Relaxed point defects in HoAl2 (Fd-3m)

Each is one defect in a periodic cell, named by the atoms that it adds and removes. Nearby atoms may have rearranged, and its site needn't be the most stable one. Unless it was free, the lattice is the bulk crystal's, which may come from another functional.

One Ho vacancy (Al32Ho15), relaxed in r2SCAN:
47
Lattice="7.8029 -7.8029 0 7.8029 0 -7.8029 -15.6057 15.6057 15.6057" pbc="T T T"
Al 11.727 -5.841 -5.841
Al 9.765 -3.879 -5.841
Al 9.765 -5.841 -3.879
Al 7.775 -0.027 -3.861
Ho 8.781 -2.926 -2.926
Ho 4.877 0.978 -2.926
Ho 6.836 -0.967 -0.967
Ho 2.826 2.826 -0.876
Al 7.775 -3.861 -0.027
Al 3.942 -0.027 -0.027
Al 5.829 1.962 -0.011
Al 1.962 5.829 -0.011
Ho 4.877 -2.926 0.978
Al 5.829 -0.011 1.962
Al 3.942 1.978 1.978
Al 1.978 3.942 1.978
Al -0.011 5.829 1.962
Ho 2.826 -0.876 2.826
Ho -0.876 2.826 2.826
Al 1.978 1.978 3.942
Al -3.896 3.906 3.906
Al -1.956 5.847 3.906
Al -0.011 7.792 3.924
Ho 0.973 4.877 4.877
Ho -2.926 8.775 4.877
Al 1.962 -0.011 5.829
Al -0.011 1.962 5.829
Al -1.956 3.906 5.847
Al -3.896 5.847 5.847
Ho -4.885 10.721 6.836
Ho -0.876 6.927 6.927
Al -0.011 3.924 7.792
Al -3.879 7.792 7.792
Al -1.992 9.781 7.775
Al -5.825 13.614 7.775
Ho -2.926 4.877 8.775
Ho -6.828 8.778 8.778
Al -1.992 7.775 9.781
Al -7.83 13.614 9.781
Ho -4.885 6.836 10.721
Ho -8.77 10.721 10.721
Al -11.695 11.713 11.713
Al -9.763 13.646 11.713
Al -5.825 7.775 13.614
Al -7.83 9.781 13.614
Al -9.763 11.713 13.646
Al -11.695 13.646 13.646

One Al vacancy (Al31Ho16), relaxed in r2SCAN:
47
Lattice="7.8029 -7.8029 0 7.8029 0 -7.8029 -15.6057 15.6057 15.6057" pbc="T T T"
Al 11.707 -5.85 -5.85
Al 9.755 -3.899 -5.85
Al 9.755 -5.85 -3.899
Ho 8.774 -2.935 -2.935
Ho 4.868 0.971 -2.935
Ho 6.847 -0.956 -0.956
Ho 2.935 2.935 -0.971
Al 3.901 0 0
Al 0 3.901 0
Ho 4.868 -2.935 0.971
Ho 0.956 0.956 0.956
Al 0.001 5.857 1.947
Al -1.946 7.804 1.947
Al 3.885 1.964 1.964
Al 1.964 3.885 1.964
Ho 2.935 -0.971 2.935
Ho -0.971 2.935 2.935
Al 0 0 3.901
Al 1.964 1.964 3.885
Al -3.901 3.901 3.901
Al -1.952 5.85 3.899
Ho 0.939 4.884 4.884
Ho -2.919 8.742 4.884
Al 0.001 1.947 5.857
Al -1.952 3.899 5.85
Al -3.904 5.85 5.85
Al -5.856 7.804 5.857
Ho -0.976 6.827 6.827
Ho -4.884 10.722 6.864
Al -1.946 1.947 7.804
Al -5.856 5.857 7.804
Al -3.901 7.803 7.803
Al -7.803 11.704 7.803
Ho -2.919 4.884 8.742
Ho -6.827 8.779 8.779
Al -7.804 13.659 9.749
Al -9.749 15.605 9.749
Ho -4.884 6.864 10.722
Ho -8.742 10.722 10.722
Al -7.803 7.803 11.704
Al -9.767 13.642 11.721
Al -9.767 11.721 13.642
Al -11.688 13.642 13.642
Al -7.804 9.749 13.659
Al -13.66 15.605 13.659
Al -9.749 9.749 15.605
Al -13.66 13.659 15.605
